Relaxed crystal structures

Mg2CdSb2 (P3m1), relaxed in r2SCAN+rVV10:
{"group": "P3m1", "cell": {"a": 4.539, "c": 7.306}, "sites": [["Mg", "1a", 0, 0, 0], ["Mg", "1b", "1/3", "2/3", 0.3676], ["Cd", "1c", "2/3", "1/3", 0.7516], ["Sb", "1a", 0, 0, 0.5953], ["Sb", "1c", "2/3", "1/3", 0.1527]]}

Mg2CdSb2 (P-3m1), relaxed in r2SCAN+rVV10:
{"group": "P-3m1", "cell": {"a": 4.591, "c": 7.273}, "sites": [["Cd", "1a", 0, 0, 0], ["Mg", "2d", "1/3", "2/3", 0.6337], ["Sb", "2d", "1/3", "2/3", 0.2312]]}

Mg2CdSb2 (Cm), relaxed in r2SCAN+rVV10:
{"group": "Cm", "cell": {"a": 8.028, "b": 4.765, "c": 7.891, "beta": 105.92}, "sites": [["Cd", "2a", 0.97, 0, 0.04], ["Mg", "2a", 0.3922, 0, 0.621], ["Mg", "2a", 0.7113, 0, 0.3434], ["Sb", "2a", 0.335, 0, 0.2145], ["Sb", "2a", 0.7496, 0, 0.7055]]}

Mg2CdSb2 (Cm), relaxed in r2SCAN+rVV10:
{"group": "Cm", "cell": {"a": 16.642, "b": 4.562, "c": 7.896, "beta": 118.58}, "sites": [["Cd", "2a", 0, 0, 0], ["Mg", "2a", 0.5028, 0, 0.4893], ["Sb", "2a", 0.1081, 0, 0.766], ["Sb", "2a", 0.6183, 0, 0.2797], ["Sb", "2a", 0.3881, 0, 0.7157], ["Sb", "2a", 0.8859, 0, 0.2134], ["Cd", "2a", 0.3082, 0, 0.9683], ["Mg", "2a", 0.8185, 0, 0.4799], ["Mg", "2a", 0.1875, 0, 0.517], ["Mg", "2a", 0.683, 0, 0.0073]]}

Mg2CdAs2 (Cm), relaxed in r2SCAN+rVV10:
{"group": "Cm", "cell": {"a": 15.539, "b": 4.286, "c": 7.417, "beta": 118.73}, "sites": [["Cd", "2a", 0, 0, 0], ["Mg", "2a", 0.5032, 0, 0.4901], ["As", "2a", 0.1123, 0, 0.7698], ["As", "2a", 0.6214, 0, 0.2847], ["As", "2a", 0.3855, 0, 0.7078], ["As", "2a", 0.8855, 0, 0.2193], ["Cd", "2a", 0.3155, 0, 0.9761], ["Mg", "2a", 0.8223, 0, 0.485], ["Mg", "2a", 0.1828, 0, 0.5114], ["Mg", "2a", 0.6789, 0, 0.0053]]}

Mg2CdAs2 (Pm), relaxed in r2SCAN+rVV10:
{"group": "Pm", "cell": {"a": 7.367, "b": 4.314, "c": 6.818, "beta": 91.21}, "sites": [["Cd", "1a", 0, 0, 0], ["Mg", "1b", 0.508, 0.5, 0.9823], ["As", "1a", 0.34, 0, 0.2073], ["As", "1b", 0.8333, 0.5, 0.2338], ["As", "1a", 0.6788, 0, 0.7579], ["As", "1b", 0.1794, 0.5, 0.7591], ["Cd", "1a", 0.3347, 0, 0.6133], ["Mg", "1b", 0.8444, 0.5, 0.6358], ["Mg", "1a", 0.6724, 0, 0.3543], ["Mg", "1b", 0.1764, 0.5, 0.3444]]}

Mg2CdAs2 (Pm), relaxed in r2SCAN+rVV10:
{"group": "Pm", "cell": {"a": 7.453, "b": 4.266, "c": 6.814, "beta": 89.16}, "sites": [["Cd", "1a", 0, 0, 0], ["Mg", "1b", 0.4963, 0.5, 0.0122], ["As", "1a", 0.3356, 0, 0.2434], ["As", "1b", 0.8293, 0.5, 0.2299], ["As", "1a", 0.6519, 0, 0.7775], ["As", "1b", 0.1666, 0.5, 0.7695], ["Mg", "1a", 0.3291, 0, 0.6423], ["Cd", "1b", 0.8285, 0.5, 0.6393], ["Mg", "1a", 0.6659, 0, 0.3689], ["Mg", "1b", 0.1596, 0.5, 0.3606]]}

Mg2HgAs2 (P3m1), relaxed in r2SCAN+rVV10:
{"group": "P3m1", "cell": {"a": 4.248, "c": 6.877}, "sites": [["Mg", "1a", 0, 0, 0], ["Mg", "1b", "1/3", "2/3", 0.3633], ["Hg", "1c", "2/3", "1/3", 0.7476], ["As", "1a", 0, 0, 0.585], ["As", "1c", "2/3", "1/3", 0.1505]]}
